Relaxed surfaces of Ag2MgSiTe4 (I-4)

Miller indices refer to the conventional cell with roughly a = 6.4 Å, c = 12.2 Å. A slab's termination, or an adsorbate's site, needn't be the most stable one. Unless it was free, the lattice is the bulk crystal's, which may come from another functional.

A (110) slab (20 Ag, 10 Mg, 10 Si and 40 Te atoms), relaxed in r2SCAN+rVV10 with the first 24 atoms held:
80
Lattice="8.9742 0 0 0 12.2158 0 0 0 36.8355" pbc="T T F"
Te 8.964 1.448 16.005
Te 4.477 7.556 16.005
Mg 2.244 3.054 16.174
Ag 6.731 3.054 16.174
Ag 2.244 9.162 16.174
Mg 6.731 9.162 16.174
Te 4.497 1.448 16.344
Te 0.01 7.556 16.344
Ag 0 0 18.418
Si 4.487 0 18.418
Te 2.074 4.66 18.428
Te 6.9 4.66 18.408
Si 0 6.108 18.418
Ag 4.487 6.108 18.418
Te 2.413 10.768 18.408
Te 6.561 10.768 18.428
Te 4.477 1.448 20.492
Te 8.964 7.556 20.492
Ag 2.244 3.054 20.661
Mg 6.731 3.054 20.661
Mg 2.244 9.162 20.661
Ag 6.731 9.162 20.661
Te 0.01 1.448 20.831
Te 4.497 7.556 20.831
Te 8.437 7.352 7.356
Te 4.083 1.584 7.577
Ag 1.144 9.173 8.14
Te 6.414 10.553 8.907
Te 1.861 4.564 9.09
Te 6.745 4.363 9.193
Mg 2.002 1.705 9.397
Si 8.692 5.996 9.397
Si 4.58 12.209 9.363
Te 2.268 10.98 9.679
Ag 4.354 5.461 10.084
Ag 8.298 11.912 10.241
Ag 6.858 9.417 11.355
Ag 2.633 3.418 11.5
Te 8.809 7.433 11.52
Te 4.477 1.299 11.613
Mg 6.605 3.089 11.596
Mg 2.101 9.006 11.686
Te 4.538 7.625 11.85
Te 0.068 1.653 11.986
Te 6.934 10.719 13.835
Te 6.507 4.632 13.919
Te 2.409 4.697 13.912
Si 4.489 6.155 13.91
Te 2.047 10.708 13.923
Si 0.017 12.201 13.946
Ag 8.916 6.095 13.955
Ag 4.487 12.108 14.036
Ag 0 6 22.8
Si 8.973 0.047 22.925
Te 2.44 4.6 22.913
Si 4.47 6.093 22.889
Te 6.954 10.74 22.916
Te 2.078 10.805 22.924
Ag 4.546 12.203 22.881
Te 6.528 4.612 23
Te 4.419 7.761 24.849
Te 8.923 1.517 24.985
Mg 2.386 2.898 25.149
Te 0.011 7.407 25.223
Mg 6.856 9.197 25.24
Te 4.652 1.326 25.316
Ag 1.854 9.526 25.336
Ag 6.604 3.309 25.48
Ag 5.164 5.804 26.594
Ag 0.133 11.569 26.751
Te 2.219 4.873 27.157
Mg 2.485 7.813 27.438
Si 4.769 12.104 27.439
Si 8.881 6.101 27.472
Te 6.717 10.47 27.642
Te 2.626 10.672 27.746
Te 7.048 4.445 27.929
Ag 3.343 3.065 28.696
Te 0.405 7.692 29.258
Te 5.024 1.244 29.48
